Relaxed structures: In0.25Al0.125Ga0.625As/InAs0.75P0.25 on InP(001)

Each layer is strained to the substrate's lattice, and an alloy is one quasirandom cell.

A superlattice of the two layers (Al4As42Ga13In31P6), relaxed in r2SCAN:
96
Lattice="8.3226 0 0 0 8.3226 0 0 0 35.5251" pbc="T T T"
Ga 0.023 4.193 0.719
Al 4.139 4.231 0.707
In 0.018 8.302 0.738
In 4.144 8.257 0.704
As 6.25 4.27 2.039
As 2.071 4.172 2.134
As 6.233 8.214 2.245
As 2.09 8.319 2.324
Al 2.067 2.13 3.583
In 6.255 2.138 3.57
Ga 2.063 6.194 3.594
Ga 6.265 6.183 3.59
As 4.165 6.136 4.918
As 4.065 2.188 4.986
As 0.002 6.228 5.003
As 0.092 2.087 5.055
Ga 0.015 4.169 6.39
Ga 4.147 4.177 6.39
Ga 0.015 8.312 6.411
In 4.15 8.308 6.399
As 6.244 4.162 7.73
As 2.079 4.176 7.752
As 6.336 0.004 7.86
As 1.988 8.317 7.884
Ga 2.063 2.135 9.164
Ga 6.261 2.132 9.161
Ga 2.063 6.196 9.158
Ga 6.262 6.196 9.155
As 0.001 2.191 10.543
As 4.161 2.174 10.506
As 0.013 6.135 10.519
As 4.151 6.152 10.481
Al 4.145 4.179 11.948
Ga 0.015 4.179 11.988
In 0.027 8.309 11.976
In 4.134 8.31 11.968
As 6.232 4.243 13.301
As 2.09 4.153 13.381
As 6.24 8.23 13.48
As 2.082 0.006 13.582
Ga 2.082 6.188 14.831
Ga 6.239 6.192 14.813
Al 2.077 2.129 14.855
In 6.246 2.122 14.853
As 4.167 6.199 16.181
As 8.316 6.198 16.176
As 0.101 2.118 16.298
As 4.06 2.119 16.28
In 0.024 8.281 17.769
In 4.136 8.295 17.754
In 4.177 4.187 17.855
In 8.305 4.2 17.868
P 6.234 4.178 19.344
As 6.234 8.307 19.303
As 2.087 4.196 19.41
As 2.088 8.282 19.37
In 6.24 2.112 20.823
In 2.082 2.069 20.908
In 6.202 6.212 20.876
In 2.128 6.249 21.002
As 4.191 2.082 22.438
As 8.293 2.083 22.435
P 4.205 6.238 22.461
As 8.287 6.239 22.453
In 8.27 0.003 24.007
In 4.209 4.195 23.978
In 8.275 4.158 24.015
In 4.215 8.287 23.97
As 2.09 4.165 25.514
P 6.233 4.165 25.523
As 2.09 8.318 25.506
P 6.233 8.318 25.514
In 6.236 2.074 26.984
In 6.242 6.248 26.994
In 2.084 2.08 27.079
In 2.079 6.242 27.087
As 4.193 2.073 28.601
As 8.289 2.074 28.607
As 4.192 6.248 28.608
As 8.291 6.248 28.611
In 4.18 0.004 30.181
In 4.22 4.156 30.159
In 8.261 4.163 30.174
In 8.304 8.32 30.196
As 2.089 0.003 31.748
As 2.087 4.153 31.653
P 6.231 4.166 31.704
As 6.233 8.315 31.793
In 2.086 2.121 33.278
In 6.233 2.159 33.258
In 2.127 6.197 33.258
In 6.196 6.16 33.283
As 8.317 2.183 34.839
As 0.018 6.147 34.784
P 4.143 6.129 34.806
As 4.165 2.188 34.86
